Relaxed structures: P63mc InN(11-20) on Pm-3m SrTiO3(110)

2 cells of InN(11-20) on 3 of SrTiO3(110), with [0001] along [1-10]; the film is strained by −3.6% and −4.5% in the plane and +4.3% along its normal. The learned potential PET-MAD placed the film on the substrate, for up to three pairs of terminations. DFT then relaxed up to 6 Å on each side of the interface, with the rest of the substrate held and the rest of the film rigid, and the same atoms of each slab alone.

The interface (52 In, 52 N, 63 O, 21 Sr and 21 Ti atoms), relaxed in r2SCAN+rVV10:
209
Lattice="0 5.5182 0 -11.7059 0 0 0 0 56" pbc="T T F"
O -9.752 4.438 6.829
O -5.85 4.438 6.829
O -1.948 4.438 6.829
O -11.704 2.602 7.735
O -7.802 2.602 7.735
O -3.9 2.602 7.735
Sr -11.704 0.075 7.911
Sr -7.802 0.075 7.911
Sr -3.901 0.075 7.911
Ti -9.754 3.034 7.858
Ti -5.852 3.034 7.858
Ti -1.95 3.034 7.858
O -9.754 1.203 9.148
O -5.852 1.203 9.148
O -1.95 1.203 9.148
O -9.755 3.964 9.408
O -5.854 3.964 9.408
O -1.952 3.964 9.408
Ti -9.753 0.065 10.635
Ti -5.851 0.065 10.635
Ti -1.949 0.065 10.635
O -7.804 5.502 10.643
O -3.902 5.502 10.643
O 0 5.502 10.643
Sr -11.705 2.793 10.681
Sr -7.803 2.793 10.681
Sr -3.901 2.793 10.681
O -9.755 1.38 12.028
O -5.853 1.38 12.028
O -1.951 1.38 12.028
O -9.755 4.139 12.028
O -5.853 4.139 12.028
O -1.951 4.139 12.028
Sr -7.804 0 13.407
Sr -3.902 0 13.407
Sr 0 0 13.407
Ti -9.755 2.759 13.407
O -7.804 2.759 13.407
Ti -5.853 2.759 13.407
O -3.902 2.759 13.407
Ti -1.951 2.759 13.407
O 0 2.759 13.407
O -9.755 1.38 14.787
O -5.853 1.38 14.787
O -1.951 1.38 14.787
O -9.755 4.139 14.787
O -5.853 4.139 14.787
O -1.951 4.139 14.787
Ti -9.755 0 16.167
O -7.804 0 16.167
Ti -5.853 0 16.167
O -3.902 0 16.167
Ti -1.951 0 16.167
O 0 0 16.167
Sr -7.804 2.759 16.167
Sr -3.902 2.759 16.167
Sr 0 2.759 16.167
O -9.755 1.38 17.546
O -5.853 1.38 17.546
O -1.951 1.38 17.546
O -9.755 4.139 17.546
O -5.853 4.139 17.546
O -1.951 4.139 17.546
Sr -7.804 0 18.926
Sr -3.902 0 18.926
Sr 0 0 18.926
Ti -9.755 2.759 18.926
O -7.804 2.759 18.926
Ti -5.853 2.759 18.926
O -3.902 2.759 18.926
Ti -1.951 2.759 18.926
O 0 2.759 18.926
O -1.958 1.253 20.179
O -9.767 4.2 20.253
O -5.853 4.153 20.277
O -9.776 1.442 20.357
O -5.813 1.401 20.352
O -1.94 4.031 20.415
O -7.797 0.094 21.616
Sr -11.561 2.777 21.603
Sr -4.041 2.787 21.606
Ti -1.948 5.513 21.602
Ti -5.894 0.039 21.746
Sr -7.828 2.737 21.652
O -11.701 5.515 21.727
O -3.904 5.471 21.71
Ti -9.715 5.502 21.788
O -1.965 1.667 22.744
O -9.545 4.009 22.932
O -6.064 3.977 22.981
O -5.851 1.235 23.217
O -9.737 1.288 23.262
O -1.945 4.53 23.288
Ti -1.993 2.801 24.129
O -3.891 2.883 24.201
O -0.03 2.896 24.17
Sr -3.795 0.184 24.346
Sr -0.126 0.214 24.37
Sr -7.796 0.014 24.537
Ti -9.981 2.899 24.628
Ti -5.779 2.996 24.556
O -7.676 2.587 24.944
O -10.03 4.558 25.344
O -1.892 1.612 25.498
O -5.659 4.525 25.485
N -10.17 2.044 26.574
N -4.955 1.909 26.838
N -2.732 4.668 26.82
In -2.91 2.579 27.075
In -8.131 2.799 27.07
N -7.977 4.901 27.141
In -4.75 5.335 27.227
In -9.964 5.516 27.215
In -11.301 2.61 28.501
In -1.663 5.318 28.563
N -1.633 1.954 28.693
N -11.288 4.754 28.673
N -7.52 2.001 28.942
In -5.47 2.539 28.892
N -5.42 4.654 29.073
In -7.404 5.39 29.073
N -10.548 2.009 30.511
In -2.41 2.583 30.599
N -2.343 4.73 30.574
In -10.524 5.374 30.607
N -4.463 1.958 30.687
In -8.499 2.616 30.715
N -8.493 4.746 30.76
In -4.376 5.341 30.752
N -7.481 1.973 32.496
N -1.628 1.973 32.496
In -11.297 2.593 32.496
In -5.444 2.593 32.496
N -11.274 4.732 32.495
N -5.42 4.732 32.495
In -7.461 5.351 32.496
In -1.608 5.351 32.496
N -10.408 1.973 34.342
N -4.555 1.973 34.342
In -8.371 2.593 34.343
In -2.518 2.593 34.343
N -8.347 4.732 34.342
N -2.494 4.732 34.342
In -10.388 5.351 34.342
In -4.535 5.351 34.342
N -7.481 1.973 36.188
N -1.628 1.973 36.188
In -11.297 2.593 36.189
In -5.444 2.593 36.189
N -11.274 4.732 36.188
N -5.42 4.732 36.188
In -7.461 5.351 36.189
In -1.608 5.351 36.189
N -10.408 1.973 38.035
N -4.555 1.973 38.035
In -8.371 2.593 38.035
In -2.518 2.593 38.035
N -8.347 4.732 38.035
N -2.494 4.732 38.035
In -10.388 5.351 38.035
In -4.535 5.351 38.035
N -7.481 1.973 39.881
N -1.628 1.973 39.881
In -11.297 2.593 39.882
In -5.444 2.593 39.882
N -11.274 4.732 39.881
N -5.42 4.732 39.881
In -7.461 5.351 39.882
In -1.608 5.351 39.882
N -10.408 1.973 41.728
N -4.555 1.973 41.728
In -8.371 2.593 41.728
In -2.518 2.593 41.728
N -8.347 4.732 41.728
N -2.494 4.732 41.728
In -10.388 5.351 41.728
In -4.535 5.351 41.728
N -7.481 1.973 43.574
N -1.628 1.973 43.574
In -11.297 2.593 43.575
In -5.444 2.593 43.575
N -11.274 4.732 43.574
N -5.42 4.732 43.574
In -7.461 5.351 43.575
In -1.608 5.351 43.575
N -10.42 1.981 45.426
N -4.567 1.981 45.426
In -8.38 2.601 45.4
In -2.527 2.601 45.4
N -8.338 4.739 45.426
N -2.485 4.739 45.426
In -10.378 5.36 45.401
In -4.525 5.36 45.401
N -7.49 1.97 47.252
N -1.637 1.97 47.252
In -11.314 2.592 47.294
In -5.461 2.592 47.294
N -11.269 4.729 47.252
N -5.416 4.729 47.252
In -7.445 5.351 47.294
In -1.592 5.351 47.294
In -8.543 2.737 48.933
In -2.69 2.737 48.933
In -10.216 5.497 48.932
In -4.363 5.497 48.932
N -10.481 2.008 49.177
N -4.628 2.008 49.177
N -8.277 4.766 49.177
N -2.424 4.766 49.177

The strained slab of P63mc InN(11-20) alone (52 In and 52 N atoms), relaxed in r2SCAN+rVV10:
104
Lattice="0 5.5182 0 -11.7059 0 0 0 0 35.84" pbc="T T F"
N -10.469 2.033 6.778
N -4.616 2.033 6.778
N -8.284 4.792 6.779
N -2.432 4.792 6.779
In -8.516 2.746 6.99
In -2.663 2.746 6.99
In -10.237 5.505 6.99
In -4.384 5.505 6.99
N -7.483 1.992 8.697
N -1.63 1.992 8.697
In -11.304 2.612 8.661
In -5.451 2.612 8.661
N -11.271 4.75 8.696
N -5.418 4.751 8.697
In -7.45 5.372 8.662
In -1.597 5.372 8.662
N -10.419 2.002 10.534
N -4.566 2.002 10.534
In -8.376 2.62 10.546
In -2.523 2.62 10.546
N -8.337 4.761 10.533
N -2.484 4.761 10.533
In -10.379 5.38 10.547
In -4.526 5.38 10.547
N -7.481 1.995 12.381
N -1.628 1.995 12.381
In -11.297 2.615 12.382
In -5.444 2.615 12.382
N -11.274 4.754 12.381
N -5.42 4.754 12.381
In -7.461 5.374 12.381
In -1.608 5.374 12.381
N -10.408 1.995 14.228
N -4.555 1.995 14.228
In -8.371 2.615 14.228
In -2.518 2.615 14.228
N -8.347 4.754 14.227
N -2.494 4.754 14.227
In -10.388 5.374 14.228
In -4.535 5.374 14.228
N -7.481 1.995 16.074
N -1.628 1.995 16.074
In -11.297 2.615 16.074
In -5.444 2.615 16.074
N -11.274 4.754 16.074
N -5.42 4.754 16.074
In -7.461 5.374 16.074
In -1.608 5.374 16.074
N -10.408 1.995 17.921
N -4.555 1.995 17.921
In -8.371 2.615 17.921
In -2.518 2.615 17.921
N -8.347 4.754 17.92
N -2.494 4.754 17.92
In -10.388 5.374 17.921
In -4.535 5.374 17.921
N -7.481 1.995 19.767
N -1.628 1.995 19.767
In -11.297 2.615 19.767
In -5.444 2.615 19.767
N -11.274 4.754 19.767
N -5.42 4.754 19.767
In -7.461 5.374 19.767
In -1.608 5.374 19.767
N -10.408 1.995 21.613
N -4.555 1.995 21.613
In -8.371 2.615 21.614
In -2.518 2.615 21.614
N -8.347 4.754 21.613
N -2.494 4.754 21.613
In -10.388 5.374 21.614
In -4.535 5.374 21.614
N -7.481 1.995 23.46
N -1.628 1.995 23.46
In -11.297 2.615 23.46
In -5.444 2.615 23.46
N -11.274 4.754 23.46
N -5.42 4.754 23.46
In -7.461 5.374 23.46
In -1.608 5.374 23.46
N -10.42 2.003 25.312
N -4.567 2.003 25.312
In -8.38 2.623 25.286
In -2.527 2.623 25.286
N -8.338 4.762 25.312
N -2.485 4.762 25.312
In -10.378 5.382 25.286
In -4.525 5.382 25.286
N -7.49 1.992 27.138
N -1.637 1.992 27.138
N -11.269 4.751 27.138
N -5.416 4.751 27.138
In -11.314 2.615 27.179
In -5.461 2.615 27.179
In -7.445 5.374 27.18
In -1.592 5.374 27.18
In -10.216 0.001 28.817
In -4.363 0.001 28.817
In -8.543 2.76 28.818
In -2.69 2.76 28.818
N -10.481 2.03 29.062
N -4.628 2.03 29.062
N -8.277 4.789 29.063
N -2.424 4.789 29.063
